Relaxed structures: amorphous Zr49Nb37Ti14 oxide

A learned potential made each cell by melting and quenching, and DFT then relaxed it at 0 K.

A cell of the glass, with its volume free (Nb12O68Ti4Zr15), relaxed in r2SCAN+rVV10:
99
Lattice="10.9621 0 0 0 10.9621 0 0 0 10.9621" pbc="T T T"
O 2.089 1.076 0.412
O 6.94 3.651 0.451
O 2.295 6.66 0.47
O 1.423 3.989 0.576
Ti 8.859 3.247 0.678
O 4.879 2.033 0.845
O 5.691 10.17 0.911
Zr 3.915 0.26 1.195
Zr 7.102 5.728 1.393
O 8.654 7.13 1.413
Nb 1.181 2.257 1.491
O 10.281 2.368 1.542
O 4.103 4.792 1.682
Nb 2.298 5.26 1.656
O 2.943 9.284 1.666
O 9.188 10.061 2.012
O 8.529 4.46 2.177
O 6.446 7.419 2.549
Zr 4.764 3.075 2.65
Nb 8.378 8.465 2.636
O 2.537 3.062 2.651
O 0.741 5.231 2.936
O 1.046 0.902 2.987
O 3.888 0.955 3.058
O 6.15 4.815 3.111
O 2.623 6.811 3.134
Nb 2.819 8.555 3.406
O 6.618 2.12 3.565
O 10.055 8.445 3.593
Zr 10.454 10.583 3.606
Zr 7.719 3.825 4.009
O 7.486 10.052 3.976
O 1.344 9.472 4.139
O 4.53 8.604 4.191
O 9.231 1.135 4.338
O 8.132 7.29 4.407
Zr 2.454 1.652 4.519
O 9.654 4.061 4.506
Zr 6.11 6.917 4.498
O 4.074 3.139 4.631
O 0.974 3.088 4.71
Nb 0.405 4.886 4.705
Nb 7.202 0.642 4.866
O 4.604 5.806 5.27
O 5.526 0.323 5.485
O 7.16 5.117 5.529
O 0.671 0.889 5.59
Zr 9.636 7.938 5.62
O 10.199 9.846 5.639
O 3.013 10.941 5.613
O 2.107 5.183 5.741
O 0.139 6.62 5.65
Zr 10.173 2.31 5.819
O 7.867 2.644 5.89
O 6.275 8.443 5.969
Nb 3.893 4.354 6.143
Zr 4.453 9.603 6.08
O 2.691 8.426 6.239
Zr 1.235 10.034 6.344
O 2.75 2.578 6.719
O 10.671 4.085 6.726
O 7.716 10.864 6.879
Ti 7.232 4 7.05
O 5.416 3.85 7.184
Zr 1.831 6.71 7.205
O 8.541 7.971 7.38
Ti 7.078 9.234 7.438
O 0.345 8.453 7.521
O 9.679 1.873 7.796
O 3.424 5.436 7.798
O 5.235 9.675 7.936
O 5.998 6.597 7.988
O 1.7 0.068 8.085
O 8.385 5.1 8.113
Nb 2.344 1.807 8.373
O 7.187 2.677 8.576
O 0.596 5.981 8.59
Zr 10.564 4.336 8.695
O 2.952 7.548 8.803
Nb 8.361 1.056 8.868
Ti 7.763 6.685 8.965
O 1.044 2.921 9.058
Nb 10.287 8.678 9.129
O 9.31 10.251 9.056
O 3.966 1.935 9.219
Nb 4.638 6.304 9.18
O 7.092 8.662 9.32
O 6.525 0.413 9.573
O 9.351 7.229 9.778
O 4.736 4.601 9.925
Zr 5.655 2.817 9.996
Nb 5.648 9.735 10.067
O 3.737 10.209 10.203
O 0.689 8.966 10.317
O 6.807 6.166 10.385
O 4.749 7.813 10.444
O 8.751 1.651 10.521
O 9.574 4.324 10.498
Zr 2.653 8.473 10.56

A cell of the glass, with its volume free (Nb12O70Ti4Zr16), relaxed in r2SCAN+rVV10:
102
Lattice="10.899 0 0 0 10.899 0 0 0 10.899" pbc="T T T"
O 2.942 9.31 0.111
O 0.861 3.594 0.33
O 9.478 1.424 0.472
Nb 1.77 7.643 0.517
Nb 4.813 10.11 0.6
O 7.219 2.95 0.807
O 10.609 7.624 0.769
O 5.545 8.402 0.803
Zr 7.531 0.965 1.002
O 9.446 5.175 1.121
O 2.357 0.876 1.159
O 3.372 6.751 1.16
O 8.999 9.692 1.235
Zr 0.413 1.886 1.341
Zr 2.422 4.692 1.414
O 5.988 6.001 1.413
O 5.538 0.604 1.704
Zr 7.519 4.674 1.742
O 1.173 6.214 2.193
O 1.643 8.606 2.229
Nb 10.062 6.489 2.333
Nb 2.167 10.397 2.437
O 0.22 0.072 2.49
O 4.042 9.794 2.466
O 10.2 2.733 2.81
O 7.676 0.153 2.913
O 1.875 3.143 2.889
O 8.229 6.636 2.905
Zr 4.625 6.733 2.945
O 3.92 4.668 2.966
Zr 9.462 10.041 3.289
O 10.416 8.198 3.423
O 7.521 3.86 3.478
O 5.885 8.31 3.558
Zr 5.779 10.412 3.625
O 10.671 5.638 4.002
O 4.793 1.313 4.127
O 3.052 7.096 4.127
O 2.228 10.833 4.194
Zr 3.59 3.099 4.304
Zr 0.209 3.631 4.272
O 5.954 5.885 4.387
Zr 1.164 7.331 4.452
Nb 7.311 7.221 4.642
O 8.278 8.921 4.61
O 9.463 0.161 5.138
O 5.251 3.466 5.449
Zr 7.264 4.231 5.398
O 6.533 10.801 5.45
O 0.454 1.981 5.515
O 9.429 3.586 5.54
O 2.183 4.005 5.579
O 8.247 6.007 5.654
O 4.398 9.409 5.681
Ti 5.723 1.591 5.812
O 7.493 2.167 5.757
O 1.28 8.796 5.937
O 3.162 1.563 6.062
Zr 2.628 10.36 6.124
Nb 9.459 1.742 6.164
O 1.019 6.326 6.296
O 6.659 8.047 6.371
Zr 8.059 9.71 6.561
O 4.182 6.747 6.663
Nb 2.698 5.669 7.128
Zr 1.719 2.405 7.193
Nb 4.926 8.445 7.249
O 9.584 8.598 7.219
O 8.603 0.594 7.532
O 5.342 1.277 7.531
O 1.46 0.189 7.618
O 7.305 4.001 7.675
O 10.54 2.023 7.845
Zr 0.392 7.826 7.789
O 3.611 4.123 7.886
O 3.428 9.428 8.023
O 6.36 9.821 8.042
O 1.076 4.233 8.252
O 2.273 6.789 8.446
O 10.341 6.343 8.946
Ti 6.092 0.483 8.975
O 2.639 1.905 9.052
O 5.342 7.394 9.066
Nb 9.708 1.075 9.36
Ti 3.925 3.16 9.407
Nb 7.41 3.57 9.406
O 9.405 10.151 9.471
Zr 2.255 10.718 9.475
O 7.724 1.502 9.599
O 5.658 2.681 9.577
O 9.403 3.538 9.613
Nb 0.054 4.757 9.694
O 0.827 8.755 9.684
O 4.371 0.194 9.864
O 0.546 0.796 10.162
O 7.095 5.228 10.238
O 7.98 7.793 10.378
O 1.431 5.895 10.642
Nb 6.314 7.025 10.565
Ti 9.495 8.801 10.701
O 6.615 10.484 10.668
O 3.662 4.079 10.884

A cell of the glass, with its volume free (Nb12O70Ti5Zr15), relaxed in r2SCAN+rVV10:
102
Lattice="10.7585 0 0 0 10.7585 0 0 0 10.7585" pbc="T T T"
Ti 7.964 7.467 0.017
O 2.39 3.752 0.317
O 7.957 4.429 0.352
O 4.507 8.384 0.462
Zr 0.687 2.257 0.697
Zr 4.078 2.83 0.725
O 10.677 4.21 0.666
O 7.622 0.591 0.935
Zr 1.55 5.565 0.857
O 2.599 1.313 0.973
Zr 3.628 10.308 0.962
O 9.335 8.069 1.065
O 10.477 0.355 1.228
Zr 0.546 8.996 1.264
O 6.686 6.68 1.38
O 6.153 2.834 1.591
Nb 4.627 6.81 1.567
O 4.957 4.851 1.887
Nb 7.237 4.855 2.027
O 2.282 9.49 2.075
O 5.135 10.753 2.244
O 2.949 6.645 2.347
O 0.461 6.973 2.342
O 7.595 8.954 2.477
O 8.755 5.736 2.561
Nb 6.955 10.607 2.594
O 0.464 2.355 2.69
O 3.602 2.737 2.822
O 1.632 4.652 2.843
O 8.295 3.329 2.93
Zr 9.263 7.6 3.114
O 5.052 7.935 3.114
O 10.376 9.379 3.097
Zr 10.406 0.602 3.486
Ti 5.018 3.663 3.588
O 8.262 0.819 3.735
O 6.345 5.106 3.934
Zr 1.605 6.333 3.981
Zr 1.886 3.027 4.061
O 1.516 0.846 4.274
O 6.109 2.54 4.571
Nb 8.084 2.778 4.637
O 6.517 9.911 4.615
O 8.032 7.175 4.725
O 10.638 7.258 4.789
Nb 4.61 8.41 4.842
O 3.895 4.287 4.863
O 3.13 7.315 4.987
O 10.026 2.26 5.053
O 3.917 10.096 5.199
O 1.309 4.743 5.409
O 9.697 10.246 5.412
O 8.302 4.366 5.637
Nb 7.118 5.902 5.623
O 2.991 2.136 5.717
O 1.355 9.352 5.652
Ti 2.407 0.23 5.783
Nb 7.77 10.365 5.908
O 5.789 7.561 6.049
Nb 10.52 8.57 6.184
O 7.983 1.475 6.343
Nb 4.169 3.388 6.652
O 5.698 4.584 6.861
O 8.447 8.76 6.876
O 0.934 0.871 6.961
Zr 9.976 1.872 7.113
O 10.628 6.775 7.305
O 6.408 10.125 7.263
Zr 1.168 5.193 7.422
O 7.512 6.259 7.423
O 4.99 1.908 7.515
O 3.112 0.046 7.729
O 2.97 4.185 7.753
O 10.521 3.699 7.895
O 0.486 8.996 7.927
Zr 6.646 8.089 8.056
O 9.501 0.354 8.302
O 4.842 6.783 8.336
O 2.176 7.12 8.309
Nb 5.272 0.377 8.591
O 7.784 3.858 8.738
Ti 6.335 4.94 8.687
Nb 1.429 10.592 8.686
O 4.954 9.201 8.909
O 7 0.938 9.209
Ti 0.261 7.488 9.172
Nb 3.621 7.641 9.401
O 0.738 5.468 9.455
O 1.003 1.347 9.598
Zr 9.627 4.475 9.713
O 6.767 6.526 9.667
O 9.353 6.61 9.739
O 7.746 8.977 9.755
O 5.456 3.732 9.867
O 2.565 9.621 9.933
O 10.625 9.416 10.068
Zr 9.039 0.009 10.186
O 4.676 1.061 10.314
O 9.289 2.246 10.344
Zr 7.16 2.504 10.563
O 3.586 6.15 10.669
O 1.317 7.478 10.748

A cell of the glass, with its volume free (Nb12O70Ti4Zr16), relaxed in r2SCAN+rVV10:
102
Lattice="10.9496 0 0 0 10.9496 0 0 0 10.9496" pbc="T T T"
O 2.575 0.838 0.021
O 8.058 1.786 0.12
O 9.845 4.108 0.289
O 3.617 7.889 0.324
O 5.699 6.155 0.396
O 1.179 2.749 0.761
O 1.284 6.751 0.776
Nb 3.739 10.364 0.832
Zr 10.085 6.134 0.989
O 9.8 8.091 1.039
O 5.627 9.452 0.979
O 1.791 9.761 1.079
Zr 0.545 0.665 1.155
O 6.293 3.493 1.212
Ti 8.475 9.278 1.152
Zr 3.095 2.542 1.329
O 3.677 4.552 1.308
O 8.175 5.527 1.47
Zr 8.283 3.367 1.573
O 4.482 0.849 1.792
O 9.838 10.574 1.755
Nb 2.2 8.035 1.966
O 7.282 7.861 2.339
O 10.009 2.158 2.49
O 7.537 10.27 2.541
O 3.749 9.221 2.592
O 1.711 1.284 2.744
O 7.317 1.935 2.968
O 5.599 5.319 3.043
Nb 7.178 6.101 3.119
O 3.163 6.744 3.099
Zr 5.816 9.268 3.082
O 10.168 6.286 3.211
O 4.172 2.88 3.252
O 1.846 3.909 3.322
Nb 3.485 4.797 3.261
O 0.969 8.373 3.282
Zr 8.885 0.598 3.422
O 8.232 4.32 3.529
Nb 5.598 1.733 3.689
Zr 0.53 2.349 4.093
O 5.368 10.906 4.277
O 5.67 7.733 4.36
O 10.55 0.311 4.512
Nb 10.637 7.559 4.549
O 9.182 8.688 4.555
O 3.97 5.172 5.03
O 7.742 6.2 5.012
O 9.392 2.541 5.076
Ti 9.127 4.717 5.104
O 0.052 4.282 5.231
Zr 3.822 7.158 5.188
O 7.948 0.128 5.328
O 1.642 6.663 5.344
O 5.884 2.197 5.431
O 10.106 6.376 6.044
O 0.326 8.95 6.015
O 0.831 2.078 6.142
Zr 9.653 10.211 6.122
O 3.162 8.742 6.289
Zr 7.063 7.571 6.413
O 6.097 9.375 6.494
Zr 6.245 0.473 6.566
Nb 0.954 5.472 6.658
O 8.583 4.155 6.779
O 5.09 7.092 6.804
Nb 10.145 2.591 6.86
O 2.518 4.474 7.043
O 8.502 8.923 7.281
O 9.818 0.778 7.511
O 4.474 10.807 7.522
Ti 4.538 8.87 7.598
Zr 1.422 8.821 7.711
O 4.206 2.292 7.946
O 10.902 4.193 7.919
O 7.825 6.604 8.027
O 1.228 6.684 8.135
O 1.959 10.73 8.224
O 7.239 0.848 8.273
Nb 3.247 3.767 8.663
Zr 8.514 4.851 8.791
O 3.092 8.22 8.782
Nb 3.298 0.794 8.908
O 1.926 2.319 8.926
O 9.299 2.795 8.878
O 10.792 8.879 8.899
O 5.709 8.222 8.971
Zr 8.972 8.18 9.15
O 4.091 5.399 9.338
Nb 8.654 0.972 9.575
O 6.85 4.309 9.645
O 1.756 4.656 9.83
O 9.629 6.305 9.859
Zr 2.513 6.573 9.928
Zr 0.263 3.167 9.959
O 4.354 10.465 9.98
O 8.686 10.108 10.246
O 10.629 1.154 10.3
O 4.14 2.929 10.419
Nb 5.693 7.885 10.761
O 7.593 8.063 10.76
Ti 5.441 4.34 10.875

A cell of the glass, with its volume free (Nb10O67Ti5Zr16), relaxed in r2SCAN+rVV10:
98
Lattice="10.5802 0 0 0 10.5802 0 0 0 10.5802" pbc="T T T"
O 0.377 2.182 0.123
Nb 4.46 4.592 0.186
Nb 5.508 7.706 0.289
Zr 0.519 0.145 0.371
O 6.106 5.717 0.371
O 4.28 9.196 0.372
O 5.987 0.723 0.549
O 7.249 8.704 0.499
O 8.926 0.558 0.926
O 1.421 8.489 0.852
Nb 4.182 0.372 0.998
O 0.639 4.896 0.957
O 8.409 4.508 1.276
Nb 8.543 2.277 1.414
O 9.671 7.101 1.435
O 2.283 0.322 1.46
O 5.042 3.437 1.547
O 3.209 5.244 1.672
Zr 8.812 9.016 1.831
O 5.731 7.506 2.119
O 0.046 10.127 2.444
O 7.087 1.967 2.513
O 9.926 2.452 2.636
Nb 1.743 4.67 2.59
Nb 8.941 5.727 2.628
Ti 1.708 9.02 2.641
O 1.994 2.896 2.756
O 4.813 0.472 2.853
O 8.313 7.48 3.336
O 7.869 10.024 3.342
Zr 5.851 3.729 3.42
O 3.44 8.402 3.434
O 10.491 5.294 3.494
O 0.835 7.742 3.452
Zr 0.782 1.425 3.763
O 4.994 5.513 3.77
Ti 4.964 7.418 3.761
Nb 6.368 0.464 3.908
O 7.743 4.72 3.877
O 2.07 10.43 4.121
O 2.289 5.544 4.251
O 4.261 3.13 4.548
O 5.812 8.991 4.498
O 6.649 2.213 4.758
O 9.864 0.967 5
Zr 8.092 8.553 5.114
Zr 0.767 6.797 5.234
O 1.054 2.968 5.272
Zr 3.49 9.45 5.392
O 4.99 0.553 5.497
O 7.176 6.724 5.548
Zr 3.76 4.963 5.613
O 4.345 7.094 5.564
O 9.966 8.377 5.708
O 7.493 10.557 5.728
O 5.891 4.27 5.997
Zr 7.964 4.805 6.027
O 1.932 8.286 6.044
O 9.949 5.495 6.069
Nb 5.245 2.395 6.293
Ti 8.834 1.264 6.424
O 9.212 3.155 6.549
Ti 0.439 3.887 6.593
O 1.908 5.433 6.724
O 2.428 0.16 6.765
O 3.611 3.129 6.966
Zr 5.849 7.08 7.092
O 7.406 8.607 7.139
O 4.835 9.028 7.117
Ti 6.174 10.271 7.17
O 6.932 1.927 7.293
Zr 0.763 9.425 7.408
O 9.708 0.212 7.542
O 4.312 5.766 7.605
O 7.285 5.459 7.813
O 4.778 1.086 7.863
O 1.158 2.944 8.102
Zr 2.724 1.501 8.228
O 10.136 8.17 8.384
Nb 2.715 6.218 8.597
O 2.15 7.941 8.595
O 6.945 10.417 8.827
O 1.396 0.082 9.099
O 0.902 5.777 9.103
O 6.209 7.63 9.077
Zr 8.151 8.596 9.105
O 9.58 4.168 9.233
O 5.573 3.767 9.39
Zr 6.105 1.733 9.454
O 2.813 4.286 9.723
Zr 7.643 4.858 9.732
O 8.662 6.687 9.79
Nb 0.651 3.852 9.889
O 3.796 1.558 10.086
O 7.758 2.725 10.184
O 3.925 6.571 10.15
Zr 0.146 7.312 10.243
O 9.728 9.183 10.489

A cell of the glass, with its volume free (Nb12O68Ti4Zr15), relaxed in r2SCAN+rVV10:
99
Lattice="10.6324 0 0 0 10.6324 0 0 0 10.6324" pbc="T T T"
Zr 2.941 4.027 0.165
O 2.883 6.059 0.339
O 3.569 8.394 0.252
O 8.464 0.792 0.545
O 4.273 2.303 0.453
Nb 4.73 6.822 0.624
O 5.027 4.719 0.668
Zr 8.898 2.816 0.893
O 0.282 1.705 1.013
O 6.942 6.108 1.041
Zr 1.766 7.893 1.231
O 8.418 8.857 1.237
O 5.756 8.261 1.646
O 0.496 9.374 1.572
O 4.578 10.543 1.575
Ti 9.566 10.265 1.723
O 2.256 3.12 1.918
O 7.404 3.578 2.173
Nb 7.772 7.427 2.229
O 10.214 3.93 2.312
O 9.37 6.542 2.29
Zr 3.716 1.679 2.352
Nb 5.903 4.549 2.474
O 4.302 6.234 2.542
O 9.309 1.587 2.633
O 1.573 6.489 2.721
O 6.807 0.283 3.031
O 2.857 8.658 2.996
O 1.857 0.876 3.072
Nb 0.573 2.391 3.074
Nb 5.451 9.588 3.073
O 4.823 3.218 3.175
O 9.375 9.945 3.542
Zr 10.547 5.574 3.621
O 6.703 5.955 3.566
O 7.242 8.377 3.856
O 4.304 0.286 3.958
Nb 3.163 6.859 4.059
Nb 8.127 1.084 4.169
O 1.158 3.649 4.312
O 4.905 8.158 4.375
Zr 2.481 10.067 4.625
O 10.124 1.686 4.808
O 7.416 2.648 4.847
O 9.596 7.144 4.836
O 4.32 5.753 5.15
O 1.609 5.961 5.107
Ti 6.282 6.997 5.155
O 9.842 4.761 5.408
Zr 9.293 9.051 5.426
O 2.122 1.391 5.529
O 2.672 8.161 5.499
O 0.594 9.936 5.504
O 7.893 10.581 5.58
O 7.109 5.414 6
Nb 1.057 4.533 6.247
O 7.561 7.917 6.355
O 3.682 10.363 6.439
Nb 0.313 1.12 6.47
O 5.004 2.776 6.625
Zr 7.087 3.402 6.67
O 2.691 3.699 6.671
Zr 8.964 6.176 6.709
Nb 3.468 1.604 6.936
O 5.316 7.154 6.929
O 0.092 2.962 7.063
Zr 4.263 5.06 7.274
O 10.025 8.007 7.264
Zr 3.551 8.293 7.345
O 9.674 0.166 7.401
O 0.233 5.428 7.747
O 2.978 6.401 7.809
O 8.562 4.287 7.876
O 1.666 1.224 7.995
O 7.138 1.875 7.971
Ti 6.661 7.984 8.192
O 6.049 4.455 8.294
O 1.929 9.06 8.365
O 4.138 1.107 8.616
O 8.026 6.693 8.575
O 5.012 9.066 8.617
O 7.749 9.282 8.741
Nb 0.195 8.704 8.815
Ti 10.172 3.932 8.864
O 3.806 3.827 8.983
Zr 8.141 0.56 9.172
O 9.63 2.198 9.385
Zr 5.509 2.566 9.383
O 5.697 6.782 9.612
O 1.245 3.312 9.762
Zr 7.337 5.217 9.757
O 10.353 10.327 9.763
Nb 0.946 1.286 9.934
O 6.172 0.613 10.001
O 0.468 7.553 10.187
Zr 4.404 10.315 10.162
O 7.206 3.21 10.32
O 9.345 4.652 10.351
O 2.423 0.418 10.541
